Relaxed crystal structures

BiCdS2Cl (Pnma), relaxed in PBE:
{"group": "Pnma", "cell": {"a": 9.581, "b": 4.027, "c": 12.9}, "sites": [["Bi", "4c", 0.194, 0.25, 0.0281], ["Cd", "4c", 0.5005, 0.25, 0.7616], ["S", "4c", 0.2563, 0.25, 0.6676], ["S", "4c", 0.4445, 0.25, 0.39], ["Cl", "4c", 0.0686, 0.25, 0.3901]]}

BaBi2S4 (Cmc21), relaxed in PBE:
{"group": "Cmc2_1", "cell": {"a": 4.132, "b": 13.606, "c": 13.993}, "sites": [["Ba", "4a", 0, 0.1139, 0.745], ["Bi", "4a", 0, 0.3785, 0.5793], ["Bi", "4a", 0, 0.3544, 0.9383], ["S", "4a", 0, 0.2766, 0.3917], ["S", "4a", 0, 0.2566, 0.1177], ["S", "4a", 0, 0.4463, 0.7599], ["S", "4a", 0, -0.0184, 0.0228]]}

LiBiS2 (Fd-3m), relaxed in PBE:
{"group": "Fd-3m", "origin": 2, "cell": {"a": 11.183}, "sites": [["Li", "16c", 0, 0, 0], ["Bi", "16d", 0.5, 0.5, 0.5], ["S", "32e", 0.2461, 0.2461, 0.2461]]}

KBiS2 (Fd-3m), relaxed in PBE:
{"group": "Fd-3m", "origin": 2, "cell": {"a": 12.087}, "sites": [["K", "16c", 0, 0, 0], ["Bi", "16d", 0.5, 0.5, 0.5], ["S", "32e", 0.2617, 0.2617, 0.2617]]}

CsLiBi2S4 (Cmcm), relaxed in PBE:
{"group": "Cmcm", "cell": {"a": 4.162, "b": 14.34, "c": 14.489}, "sites": [["Cs", "4c", 0, 0.1033, 0.25], ["Li", "4c", 0, 0.8316, 0.25], ["Bi", "8f", 0, 0.3663, 0.0602], ["S", "4a", 0, 0, 0], ["S", "4c", 0, 0.4125, 0.25], ["S", "8f", 0, 0.2561, 0.6051]]}
